Relaxed structures from a DFT study of C on Si's site at the intrinsic stacking fault on (111) in Si (Fd-3m)

They can include metastable forms, forms that only their symmetry keeps from distorting, and reference structures, such as a clean host or a free molecule. Many lattices were held, and may come from another functional. Learned potentials proposed many of the starting structures, and made any amorphous part.

A periodic cell with the fault and a point defect at one site (1 C and 191 Si atoms), relaxed in r2SCAN:
192
Lattice="11.54 -6.6626 0 0 13.3252 0 0 0 25.1684" pbc="T T T"
Si 5.781 -3.339 2.349
Si 9.618 -3.333 2.343
Si -0.001 -0.001 2.338
Si 3.845 -0.002 2.343
Si 7.693 -0.001 2.333
Si 1.921 3.33 2.343
Si 5.758 3.324 2.35
Si 9.616 3.332 2.343
Si -0.001 6.675 2.35
Si 3.846 6.662 2.333
Si 7.694 6.661 2.343
Si 1.923 9.995 2.343
Si 7.706 -4.45 3.15
Si 1.92 -1.109 3.132
Si 5.772 -1.113 3.123
Si 9.617 -1.108 3.123
Si 0 2.217 3.132
Si 3.833 2.212 3.15
Si 7.69 2.219 3.124
Si 5.767 5.55 3.124
Si 1.923 5.554 3.124
Si 9.619 5.553 3.132
Si 3.849 8.881 3.124
Si 0 8.898 3.15
Si 11.539 -4.447 5.493
Si 1.918 -1.109 5.493
Si 5.772 -1.114 5.479
Si 9.616 -1.107 5.479
Si 3.822 2.207 5.518
Si 7.688 2.219 5.479
Si 11.539 2.248 5.518
Si 5.766 5.549 5.479
Si 1.921 5.556 5.479
Si 9.62 5.554 5.493
Si 3.85 8.881 5.479
Si 7.716 8.869 5.518
Si 9.648 -5.571 6.327
Si 3.847 -2.222 6.26
Si 7.697 -2.222 6.269
Si 1.891 1.092 6.326
Si 5.766 1.106 6.269
Si 9.614 1.114 6.269
Si -0.001 4.443 6.26
Si 3.841 4.44 6.269
Si 7.691 4.44 6.261
Si 1.924 7.777 6.269
Si 5.772 7.769 6.269
Si -0.001 11.141 6.327
Si 7.695 -2.221 8.621
Si 5.768 1.107 8.621
Si 9.613 1.112 8.621
Si -0.001 4.442 8.611
Si 3.843 4.442 8.621
Si 7.692 4.441 8.611
Si 1.924 7.775 8.621
Si 5.77 7.769 8.621
Si 3.846 11.103 8.611
Si 9.66 -5.579 8.709
Si 1.878 1.084 8.708
Si -0.001 11.156 8.709
Si 5.771 -3.333 9.399
Si 9.622 -3.332 9.407
Si 3.843 -0.005 9.407
Si 7.693 0 9.411
Si 1.917 3.331 9.406
Si 5.768 3.33 9.399
Si 9.613 3.336 9.407
Si -0.001 6.664 9.399
Si 3.846 6.662 9.411
Si 7.695 6.657 9.407
Si 1.925 9.999 9.407
Si 0 0 9.755
Si 9.681 -3.411 11.77
Si 5.786 -3.341 11.767
C 0 0 11.788
Si 3.746 -0.016 11.77
Si 7.694 0 11.781
Si 1.86 3.251 11.77
Si 5.755 3.322 11.767
Si 9.654 3.427 11.77
Si 7.795 6.647 11.77
Si 0 6.681 11.767
Si 3.847 6.662 11.781
Si 1.886 10.089 11.77
Si 9.897 -5.714 12.456
Si 1.643 0.948 12.455
Si 0 11.428 12.455
Si 7.737 -2.266 12.559
Si 3.86 -2.229 12.557
Si 5.71 1.095 12.558
Si 9.634 1.17 12.558
Si 3.804 4.396 12.558
Si 7.68 4.434 12.557
Si 0 4.456 12.556
Si 1.906 7.833 12.559
Si 5.83 7.758 12.558
Si 9.672 -5.583 14.858
Si 3.854 -2.225 14.924
Si 7.704 -2.23 14.927
Si 1.871 1.079 14.857
Si 5.758 1.106 14.927
Si 9.621 1.124 14.927
Si 0.001 4.449 14.924
Si 3.838 4.432 14.927
Si 7.688 4.438 14.924
Si 1.922 7.786 14.927
Si 5.785 7.769 14.927
Si 0.001 11.166 14.858
Si 9.63 -3.357 15.686
Si 5.777 -3.334 15.716
Si 3.82 0.003 15.686
Si 7.695 0 15.706
Si 1.913 3.305 15.686
Si 5.766 3.328 15.716
Si 9.635 3.354 15.686
Si 0.002 6.669 15.716
Si 3.848 6.663 15.706
Si 7.723 6.666 15.686
Si 1.908 10.017 15.686
Si 0.001 0 15.77
Si 5.772 -3.332 18.069
Si 9.621 -3.345 18.052
Si 0.002 0 18.112
Si 3.835 0.004 18.052
Si 7.695 0 18.063
Si 1.922 3.317 18.051
Si 5.772 3.331 18.069
Si 9.629 3.341 18.052
Si 0.002 6.663 18.069
Si 3.849 6.662 18.063
Si 7.709 6.667 18.052
Si 1.915 10.003 18.052
Si 5.764 -1.106 18.843
Si 9.618 -1.119 18.843
Si 7.703 2.225 18.843
Si 1.926 5.543 18.843
Si 5.78 5.557 18.843
Si 3.841 8.888 18.843
Si 7.697 -4.443 18.852
Si 1.929 -1.113 18.868
Si 0.002 2.225 18.868
Si 3.847 2.22 18.852
Si 9.615 5.55 18.869
Si 0.002 8.886 18.852
Si 7.696 -4.443 21.211
Si 1.929 -1.113 21.225
Si 5.768 -1.109 21.206
Si 9.618 -1.115 21.206
Si 0.002 2.225 21.224
Si 3.848 2.22 21.211
Si 7.698 2.223 21.206
Si 1.925 5.548 21.206
Si 9.615 5.55 21.225
Si 5.775 5.554 21.206
Si 0.002 8.884 21.211
Si 3.845 8.885 21.206
Si 9.617 -5.552 22.005
Si 3.852 -2.223 22.009
Si 7.693 -2.221 21.996
Si 1.926 1.111 22.005
Si 5.773 1.112 21.996
Si 9.619 1.108 21.996
Si 0.002 4.446 22.008
Si 3.85 4.442 21.996
Si 7.692 4.44 22.009
Si 1.924 7.771 21.996
Si 5.77 7.774 21.996
Si 0.002 11.103 22.006
Si 9.617 -5.552 24.363
Si 3.852 -2.224 24.369
Si 7.694 -2.222 24.357
Si 1.925 1.11 24.363
Si 5.77 1.11 24.357
Si 9.617 1.11 24.357
Si 0.001 4.446 24.369
Si 3.847 4.441 24.357
Si 7.689 4.438 24.369
Si 1.924 7.773 24.357
Si 5.771 7.772 24.357
Si 0.001 11.103 24.363
Si 0.001 -0.001 25.148
Si 7.694 -0.001 25.144
Si 3.847 6.662 25.144
Si 5.777 -3.336 25.156
Si 9.617 -3.331 25.151
Si 3.848 0 25.151
Si 1.924 3.331 25.151
Si 5.764 3.327 25.156
Si 9.617 3.33 25.152
Si 0.001 6.67 25.156
Si 7.694 6.662 25.151
Si 1.924 9.993 25.152

A periodic cell with the fault and a point defect at one site (1 C and 191 Si atoms), relaxed in r2SCAN:
192
Lattice="11.54 -6.6626 0 0 13.3252 0 0 0 25.1684" pbc="T T T"
Si 9.619 -3.33 2.345
Si 0.002 0 2.334
Si 3.849 -0.001 2.345
Si 7.695 0 2.339
Si 1.924 3.332 2.345
Si 9.617 3.331 2.345
Si 3.848 6.663 2.34
Si 7.694 6.661 2.345
Si 1.926 9.994 2.345
Si 5.788 -3.341 2.361
Si 5.755 3.322 2.361
Si 0.002 6.681 2.361
Si 1.924 -1.11 3.123
Si 5.775 -1.113 3.13
Si 9.62 -1.106 3.13
Si 0.002 2.22 3.123
Si 7.691 2.22 3.13
Si 5.768 5.549 3.13
Si 1.924 5.557 3.13
Si 9.619 5.553 3.122
Si 3.853 8.882 3.13
Si 7.717 -4.454 3.164
Si 3.827 2.208 3.164
Si 0.002 8.908 3.164
Si 7.732 -4.463 5.538
Si 1.919 -1.107 5.478
Si 5.774 -1.115 5.486
Si 9.621 -1.105 5.486
Si 0.001 2.214 5.478
Si 3.81 2.199 5.538
Si 7.689 2.221 5.486
Si 5.768 5.547 5.486
Si 1.921 5.558 5.486
Si 9.624 5.556 5.477
Si 0.001 8.927 5.538
Si 3.854 8.884 5.486
Si 9.674 -5.585 6.341
Si 3.844 -2.218 6.264
Si 7.703 -2.226 6.273
Si 1.868 1.078 6.342
Si 5.762 1.106 6.273
Si 9.619 1.121 6.273
Si 0.001 4.438 6.263
Si 3.839 4.437 6.273
Si 7.698 4.444 6.264
Si 1.924 7.783 6.273
Si 5.78 7.769 6.273
Si 0.001 11.17 6.341
Si 7.735 -2.26 8.622
Si 3.855 -2.226 8.616
Si 5.715 1.094 8.622
Si 9.629 1.167 8.622
Si 3.804 4.402 8.622
Si 7.684 4.437 8.616
Si 0 4.452 8.616
Si 1.91 7.83 8.622
Si 5.825 7.756 8.622
Si 9.894 -5.712 8.725
Si 1.645 0.949 8.725
Si -0.001 11.426 8.725
Si 9.678 -3.41 9.403
Si 5.784 -3.339 9.401
C -0.001 0 9.395
Si 3.748 -0.014 9.403
Si 7.693 0 9.404
Si 1.862 3.252 9.403
Si 5.756 3.324 9.402
Si 9.654 3.424 9.403
Si 7.792 6.649 9.402
Si 0 6.678 9.401
Si 3.846 6.663 9.403
Si 1.885 10.087 9.403
Si 0 0 11.431
Si 5.769 -3.331 11.77
Si 9.62 -3.33 11.766
Si 3.845 -0.004 11.766
Si 7.693 0 11.773
Si 1.918 3.332 11.766
Si 5.769 3.332 11.771
Si 9.613 3.335 11.766
Si -0.001 6.663 11.771
Si 3.846 6.663 11.772
Si 7.694 6.659 11.766
Si 1.926 9.997 11.766
Si 9.658 -5.577 12.471
Si 1.88 1.086 12.471
Si -0.001 11.154 12.471
Si 3.846 -2.221 12.563
Si 7.693 -2.223 12.558
Si 5.767 1.111 12.559
Si 9.617 1.113 12.558
Si -0.001 4.442 12.563
Si 3.845 4.44 12.558
Si 7.692 4.442 12.563
Si 1.921 7.775 12.558
Si 5.771 7.773 12.558
Si 9.644 -5.569 14.87
Si 3.849 -2.223 14.931
Si 7.696 -2.224 14.929
Si 1.894 1.094 14.871
Si 5.765 1.108 14.93
Si 9.616 1.115 14.929
Si -0.001 4.446 14.931
Si 3.842 4.439 14.93
Si 7.689 4.439 14.931
Si 1.922 7.777 14.929
Si 5.773 7.771 14.929
Si -0.001 11.137 14.871
Si 5.772 -3.333 15.72
Si 9.62 -3.348 15.697
Si 0 0 15.719
Si 3.829 0.004 15.697
Si 7.693 0 15.719
Si 1.918 3.315 15.697
Si 5.766 3.329 15.72
Si 9.628 3.343 15.697
Si -0.001 6.666 15.72
Si 3.846 6.663 15.719
Si 7.709 6.667 15.697
Si 1.91 10.006 15.697
Si 5.769 -3.332 18.074
Si 9.617 -3.342 18.06
Si -0.001 -0.001 18.077
Si 3.838 0.004 18.06
Si 7.693 -0.001 18.074
Si 1.923 3.321 18.06
Si 5.77 3.331 18.074
Si 9.624 3.336 18.059
Si -0.001 6.662 18.074
Si 3.846 6.662 18.074
Si 7.701 6.666 18.059
Si 1.915 9.998 18.06
Si 7.694 -4.443 18.858
Si 1.923 -1.111 18.861
Si 5.763 -1.108 18.853
Si 9.617 -1.118 18.853
Si 0 2.221 18.861
Si 3.846 2.22 18.858
Si 7.699 2.224 18.853
Si 1.923 5.545 18.853
Si 5.776 5.555 18.853
Si 9.616 5.551 18.861
Si 0 8.884 18.858
Si 3.84 8.887 18.853
Si 7.694 -4.442 21.216
Si 1.926 -1.112 21.221
Si 5.767 -1.11 21.214
Si 9.617 -1.115 21.214
Si 0.001 2.222 21.221
Si 3.847 2.22 21.216
Si 7.697 2.222 21.214
Si 1.924 5.548 21.214
Si 5.774 5.553 21.214
Si 9.616 5.551 21.221
Si 0.001 8.883 21.216
Si 3.844 8.885 21.214
Si 9.617 -5.552 22.006
Si 3.849 -2.222 22.013
Si 7.692 -2.221 22.003
Si 1.925 1.11 22.006
Si 5.772 1.112 22.003
Si 9.618 1.108 22.003
Si 0.001 4.443 22.013
Si 3.85 4.442 22.003
Si 7.693 4.44 22.013
Si 1.923 7.77 22.003
Si 5.769 7.774 22.003
Si 0.001 11.103 22.006
Si 9.617 -5.552 24.364
Si 3.853 -2.224 24.375
Si 7.695 -2.221 24.363
Si 1.926 1.111 24.364
Si 5.772 1.11 24.363
Si 9.618 1.11 24.363
Si 0.002 4.447 24.375
Si 3.848 4.441 24.363
Si 7.69 4.438 24.375
Si 1.925 7.773 24.363
Si 5.771 7.773 24.363
Si 0.002 11.103 24.364
Si 0.002 0 25.146
Si 5.78 -3.336 25.165
Si 9.617 -3.331 25.154
Si 3.85 0.001 25.154
Si 7.695 0 25.15
Si 1.927 3.332 25.154
Si 5.763 3.326 25.165
Si 9.618 3.329 25.154
Si 0.002 6.672 25.165
Si 3.848 6.662 25.15
Si 7.694 6.663 25.154
Si 1.925 9.992 25.154

A periodic cell with the fault and a point defect at one site (1 C and 191 Si atoms), relaxed in r2SCAN:
192
Lattice="11.54 -6.6626 0 0 13.3252 0 0 0 25.1684" pbc="T T T"
Si 9.629 -3.338 0.011
Si 5.757 3.325 0.011
Si 1.923 10.009 0.011
Si 5.773 -3.33 2.341
Si 3.843 0.003 2.35
Si 7.695 -0.002 2.341
Si 9.615 3.332 2.341
Si 0.002 6.665 2.341
Si 3.846 6.665 2.341
Si 7.693 6.661 2.341
Si 9.64 -3.344 2.379
Si 0.006 0.003 2.35
Si 1.924 3.326 2.35
Si 5.749 3.319 2.379
Si 1.924 10.02 2.379
Si 7.696 -4.443 3.13
Si 5.769 -1.109 3.125
Si 9.62 -1.11 3.13
Si 7.693 2.219 3.13
Si 1.924 5.55 3.125
Si 5.768 5.553 3.13
Si 9.62 5.554 3.125
Si 0 8.887 3.13
Si 3.849 8.887 3.13
Si 1.924 -1.073 3.184
Si 0.033 2.203 3.184
Si 3.815 2.203 3.184
Si 7.693 -4.441 5.484
Si 5.762 -1.106 5.48
Si 9.616 -1.11 5.484
Si 7.697 2.222 5.484
Si 1.924 5.542 5.48
Si 5.773 5.553 5.484
Si 9.626 5.557 5.48
Si 0.001 8.881 5.484
Si 3.847 8.881 5.484
Si 1.924 -1.055 5.566
Si 0.049 2.193 5.566
Si 3.8 2.193 5.566
Si 9.621 -5.546 6.264
Si 7.686 -2.216 6.257
Si 11.537 -2.227 6.264
Si 5.768 1.117 6.264
Si 9.618 1.11 6.269
Si 3.853 4.435 6.264
Si 7.702 4.446 6.258
Si 1.924 7.764 6.258
Si 5.771 7.773 6.269
Si 0.009 11.104 6.264
Si 3.84 11.103 6.264
Si 1.925 1.11 6.605
Si 9.715 -5.544 8.608
Si 7.681 -2.214 8.607
Si 3.791 -2.141 8.608
C 1.924 1.11 8.617
Si 5.673 1.119 8.608
Si 9.618 1.11 8.621
Si 0.042 4.352 8.609
Si 3.807 4.352 8.608
Si 7.708 4.449 8.608
Si 1.924 7.757 8.608
Si 5.771 7.773 8.621
Si 0.058 11.184 8.608
Si 0.279 0.16 9.289
Si 3.57 0.16 9.288
Si 1.925 3.01 9.289
Si 5.731 -3.289 9.396
Si 9.609 -3.327 9.387
Si 7.637 0.012 9.396
Si 5.779 3.335 9.387
Si 9.658 3.374 9.397
Si 0.018 6.606 9.397
Si 3.83 6.606 9.397
Si 7.751 6.675 9.397
Si 1.924 9.984 9.387
Si 0.054 0.03 11.692
Si 3.793 0.03 11.692
Si 1.924 3.269 11.692
Si 5.762 -3.323 11.764
Si 9.612 -3.329 11.757
Si 7.682 0.002 11.764
Si 5.775 3.334 11.756
Si 9.625 3.339 11.764
Si 0.004 6.651 11.764
Si 3.844 6.651 11.764
Si 7.705 6.665 11.764
Si 1.923 9.988 11.757
Si 9.645 -5.557 12.524
Si 3.836 -2.195 12.523
Si 5.742 1.106 12.523
Si 9.617 1.11 12.548
Si 0.018 4.419 12.523
Si 3.83 4.419 12.524
Si 5.77 7.772 12.548
Si 0.011 11.13 12.524
Si 7.69 -2.22 12.555
Si 1.923 1.11 12.607
Si 7.697 4.443 12.555
Si 1.923 7.768 12.555
Si 9.628 -5.556 14.907
Si 3.844 -2.209 14.907
Si 7.694 -2.222 14.927
Si 5.758 1.106 14.907
Si 9.617 1.11 14.924
Si 0.009 4.433 14.907
Si 3.838 4.434 14.907
Si 7.692 4.441 14.927
Si 1.923 7.774 14.927
Si 5.77 7.773 14.924
Si 0.002 11.117 14.907
Si 1.923 1.111 14.966
Si 5.765 -3.327 15.709
Si 9.622 -3.335 15.705
Si 3.851 -0.002 15.729
Si 7.688 0.003 15.709
Si 1.923 3.336 15.729
Si 5.764 3.328 15.705
Si 9.622 3.335 15.709
Si 0.001 6.656 15.709
Si 3.846 6.656 15.709
Si 7.699 6.665 15.709
Si 11.537 6.661 15.729
Si 1.923 10.001 15.705
Si 5.767 -3.329 18.069
Si 9.618 -3.332 18.065
Si 3.849 -0.002 18.084
Si 7.69 0.002 18.069
Si 1.923 3.336 18.084
Si 5.767 3.331 18.065
Si 9.619 3.334 18.069
Si -0.001 6.66 18.069
Si 3.846 6.66 18.069
Si 7.695 6.665 18.069
Si 11.536 6.661 18.084
Si 1.923 9.997 18.065
Si 7.693 -4.439 18.856
Si 11.538 -4.44 18.863
Si 5.773 -1.112 18.869
Si 9.615 -1.111 18.856
Si 3.847 2.222 18.863
Si 7.693 2.223 18.856
Si 1.922 5.557 18.869
Si 5.771 5.552 18.856
Si 9.613 5.551 18.869
Si 0.001 8.883 18.856
Si 3.844 8.883 18.856
Si 1.923 12.214 18.863
Si 7.694 -4.44 21.217
Si 11.539 -4.44 21.221
Si 1.923 -1.111 21.221
Si 5.773 -1.112 21.229
Si 9.616 -1.111 21.217
Si 3.847 2.222 21.221
Si 7.691 2.222 21.217
Si 1.923 5.558 21.23
Si 5.769 5.552 21.217
Si 9.612 5.551 21.23
Si 0 8.885 21.217
Si 3.845 8.885 21.217
Si 9.616 -5.55 22.011
Si 3.846 -2.22 22.011
Si 7.699 -2.223 22.017
Si 11.539 -2.22 22.012
Si 1.923 1.111 22.006
Si 5.77 1.112 22.011
Si 9.616 1.112 22.004
Si 3.847 4.443 22.011
Si 7.687 4.439 22.017
Si 1.923 7.781 22.017
Si 5.77 7.774 22.004
Si 0 11.105 22.011
Si 9.618 -5.552 24.371
Si 3.846 -2.218 24.371
Si 7.704 -2.226 24.379
Si 1.923 1.111 24.364
Si 5.768 1.111 24.371
Si 9.616 1.111 24.363
Si 0.001 4.441 24.371
Si 3.845 4.442 24.371
Si 7.683 4.437 24.379
Si 1.923 7.786 24.379
Si 5.77 7.774 24.363
Si 0 11.107 24.371
Si 5.771 -3.331 25.153
Si 0.003 0.003 25.158
Si 3.844 0.003 25.158
Si 7.695 0 25.153
Si 1.923 3.329 25.158
Si 9.615 3.332 25.153
Si 0 6.665 25.153
Si 3.846 6.665 25.153
Si 7.692 6.663 25.153

A periodic cell with the fault and a point defect at one site (1 C and 191 Si atoms), relaxed in r2SCAN:
192
Lattice="11.54 -6.6626 0 0 13.3252 0 0 0 25.1684" pbc="T T T"
Si 9.638 -3.343 0.025
Si 5.748 3.319 0.024
Si 1.923 10.019 0.025
Si 5.777 -3.33 2.346
Si 0.006 0.003 2.338
Si 3.842 0.004 2.339
Si 7.697 -0.005 2.346
Si 1.923 3.326 2.339
Si 9.61 3.332 2.346
Si 0.004 6.669 2.346
Si 3.843 6.669 2.346
Si 7.691 6.658 2.346
Si 9.655 -3.352 2.399
Si 5.732 3.311 2.399
Si 1.924 10.038 2.399
Si 7.703 -4.446 3.133
Si 5.767 -1.108 3.127
Si 9.626 -1.115 3.132
Si 7.685 2.217 3.132
Si 1.924 5.549 3.127
Si 5.762 5.548 3.132
Si 9.621 5.555 3.127
Si 0 8.894 3.133
Si 3.847 8.894 3.132
Si 1.924 -1.044 3.203
Si 0.058 2.188 3.204
Si 3.79 2.189 3.203
Si 7.746 -4.457 5.483
Si 5.776 -1.113 5.482
Si 9.657 -1.148 5.482
Si 7.641 2.205 5.482
Si 5.73 5.515 5.482
Si 9.611 5.549 5.482
Si 1.923 5.558 5.482
Si 0.013 8.937 5.483
Si 3.834 8.937 5.482
Si 1.924 -0.793 5.59
Si 0.275 2.062 5.59
Si 3.573 2.063 5.589
Si 9.713 -5.561 6.261
Si 7.706 -2.228 6.257
Si 3.807 -2.133 6.262
C 1.925 1.111 6.261
Si 5.674 1.102 6.261
Si 9.617 1.111 6.259
Si 0.056 4.363 6.261
Si 3.791 4.363 6.261
Si 7.681 4.435 6.257
Si 1.924 7.787 6.257
Si 5.77 7.773 6.26
Si 0.041 11.193 6.261
Si 1.923 1.111 8.277
Si 3.852 -2.216 8.606
Si 7.7 -2.225 8.608
Si 5.768 1.103 8.606
Si 9.617 1.11 8.61
Si 0.007 4.444 8.605
Si 3.839 4.444 8.606
Si 7.687 4.438 8.608
Si 11.534 4.447 8.605
Si 1.923 7.781 8.608
Si 5.77 7.773 8.61
Si 9.618 7.766 8.605
Si 0.045 0.026 9.31
Si 3.801 0.026 9.311
Si 1.923 3.279 9.311
Si 5.774 -3.33 9.394
Si 9.624 -3.335 9.39
Si 7.694 -0.004 9.394
Si 5.763 3.328 9.39
Si 9.613 3.333 9.394
Si 0.003 6.665 9.394
Si 3.844 6.665 9.394
Si 7.693 6.659 9.394
Si 1.923 10.002 9.39
Si 0.028 0.016 11.709
Si 3.819 0.016 11.709
Si 1.923 3.299 11.709
Si 5.768 -3.329 11.765
Si 9.616 -3.33 11.761
Si 7.691 0.001 11.765
Si 5.771 3.332 11.76
Si 9.619 3.334 11.765
Si 0.001 6.66 11.765
Si 3.846 6.66 11.765
Si 7.696 6.664 11.765
Si 1.923 9.993 11.761
Si 9.633 -5.557 12.535
Si 3.843 -2.205 12.535
Si 5.754 1.106 12.534
Si 0.012 4.43 12.535
Si 3.834 4.43 12.534
Si 0.003 11.121 12.535
Si 7.693 -2.22 12.557
Si 1.923 1.11 12.56
Si 9.617 1.111 12.559
Si 7.694 4.442 12.557
Si 1.923 7.772 12.557
Si 5.77 7.773 12.559
Si 9.624 -5.556 14.915
Si 3.846 -2.213 14.915
Si 7.695 -2.221 14.93
Si 1.923 1.111 14.933
Si 5.764 1.107 14.915
Si 9.617 1.111 14.933
Si 0.006 4.438 14.915
Si 3.84 4.438 14.915
Si 7.692 4.441 14.93
Si 1.923 7.775 14.93
Si 5.77 7.774 14.933
Si 0 11.113 14.915
Si 5.767 -3.328 15.717
Si 9.621 -3.334 15.711
Si 0 0 15.723
Si 3.847 0 15.722
Si 7.69 0.001 15.717
Si 1.923 3.332 15.722
Si 5.766 3.329 15.71
Si 9.62 3.335 15.717
Si 0.001 6.659 15.717
Si 3.846 6.659 15.717
Si 7.698 6.664 15.717
Si 1.923 10 15.711
Si 5.768 -3.329 18.076
Si 9.618 -3.332 18.07
Si 3.848 -0.001 18.08
Si 7.691 0.001 18.076
Si 1.923 3.334 18.08
Si 5.768 3.331 18.069
Si 9.618 3.333 18.076
Si 0 6.661 18.076
Si 3.846 6.66 18.076
Si 7.696 6.664 18.076
Si 11.538 6.662 18.081
Si 1.923 9.996 18.07
Si 7.694 -4.44 18.861
Si 1.924 -1.111 18.865
Si 5.772 -1.111 18.873
Si 9.616 -1.111 18.861
Si 0 2.222 18.865
Si 3.848 2.222 18.864
Si 7.693 2.223 18.861
Si 1.923 5.555 18.873
Si 5.771 5.551 18.861
Si 9.615 5.552 18.873
Si 0.002 8.883 18.861
Si 3.845 8.883 18.861
Si 7.694 -4.441 21.221
Si 1.923 -1.111 21.223
Si 5.774 -1.113 21.235
Si 9.617 -1.111 21.222
Si -0.001 2.222 21.223
Si 3.848 2.222 21.223
Si 7.692 2.222 21.222
Si 1.923 5.558 21.235
Si 5.77 5.551 21.222
Si 9.612 5.55 21.235
Si 0.001 8.884 21.222
Si 3.846 8.885 21.222
Si 9.616 -5.55 22.014
Si 3.846 -2.221 22.015
Si 7.702 -2.225 22.024
Si 1.924 1.111 22.007
Si 5.771 1.112 22.014
Si 9.617 1.111 22.008
Si -0.001 4.442 22.015
Si 3.848 4.443 22.014
Si 7.686 4.438 22.025
Si 1.924 7.783 22.024
Si 5.77 7.774 22.008
Si 0.001 11.104 22.014
Si 9.616 -5.553 24.373
Si 3.848 -2.22 24.374
Si 7.71 -2.23 24.389
Si 1.924 1.111 24.363
Si 5.77 1.11 24.374
Si 9.616 1.111 24.367
Si 0.001 4.443 24.374
Si 3.846 4.443 24.373
Si 7.677 4.433 24.39
Si 1.923 7.793 24.389
Si 5.77 7.774 24.367
Si -0.001 11.105 24.373
Si 5.775 -3.332 25.158
Si 0.001 0.001 25.151
Si 3.846 0.001 25.153
Si 7.696 -0.002 25.158
Si 1.924 3.331 25.152
Si 9.613 3.331 25.158
Si 0.002 6.668 25.158
Si 3.846 6.668 25.158
Si 7.691 6.66 25.158
